Relaxed crystal structures

CaNiSi (Pnma), no spin, relaxed in r2SCAN:
{"group": "Pnma", "cell": {"a": 6.969, "b": 4.038, "c": 8.139}, "sites": [["Ca", "4c", 0, 0.25, 0.6949], ["Ni", "4c", 0.1228, 0.25, 0.0317], ["Si", "4c", 0.8034, 0.25, 0.0703]]}

Sc2Ni2AlSi (Pmc21), relaxed in r2SCAN:
{"group": "Pmc2_1", "cell": {"a": 4.047, "b": 7.024, "c": 6.451}, "sites": [["Sc", "2a", 0, 0.4429, 0], ["Sc", "2b", 0.5, 0.0506, 0.0215], ["Ni", "2a", 0, 0.85, 0.2057], ["Ni", "2b", 0.5, 0.6677, 0.7992], ["Si", "2a", 0, 0.83, 0.8321], ["Al", "2b", 0.5, 0.6662, 0.1911]]}

Sc3Ni2Si (Cmcm), relaxed in r2SCAN:
{"group": "Cmcm", "cell": {"a": 3.36, "b": 10.075, "c": 12.066}, "sites": [["Sc", "4c", 0, 0.1509, 0.25], ["Sc", "8f", 0, 0.1396, 0.5739], ["Si", "4c", 0, 0.4308, 0.25], ["Ni", "8f", 0, 0.427, 0.5902]]}

CaScNi3Si4 (Cmcm), relaxed in r2SCAN:
{"group": "Cmcm", "cell": {"a": 3.915, "b": 35.502, "c": 3.853}, "sites": [["Ca", "4c", 0, 0.0514, 0.25], ["Sc", "4c", 0, 0.3157, 0.25], ["Ni", "4c", 0, 0.4157, 0.25], ["Ni", "4c", 0, 0.1535, 0.25], ["Ni", "4c", 0, 0.7496, 0.25], ["Si", "4c", 0, 0.4808, 0.25], ["Si", "4c", 0, 0.62, 0.25], ["Si", "4c", 0, 0.8803, 0.25], ["Si", "4c", 0, 0.216, 0.25]]}

CaScNi3Si4 (Amm2), relaxed in r2SCAN:
{"group": "Amm2", "cell": {"a": 3.859, "b": 3.916, "c": 35.6}, "sites": [["Ca", "2a", 0, 0, 0.0514], ["Sc", "2a", 0, 0, 0.3153], ["Si", "2a", 0, 0, 0.4135], ["Ni", "2a", 0, 0, 0.1531], ["Ni", "2a", 0, 0, 0.7491], ["Si", "2a", 0, 0, 0.4822], ["Si", "2a", 0, 0, 0.6199], ["Ni", "2a", 0, 0, 0.8804], ["Si", "2a", 0, 0, 0.2155], ["Ca", "2b", 0.5, 0, 0.9485], ["Sc", "2b", 0.5, 0, 0.6846], ["Ni", "2b", 0.5, 0, 0.5842], ["Si", "2b", 0.5, 0, 0.8474], ["Ni", "2b", 0.5, 0, 0.2498], ["Si", "2b", 0.5, 0, 0.5196], ["Ni", "2b", 0.5, 0, 0.3804], ["Si", "2b", 0.5, 0, 0.1194], ["Si", "2b", 0.5, 0, 0.7821]]}
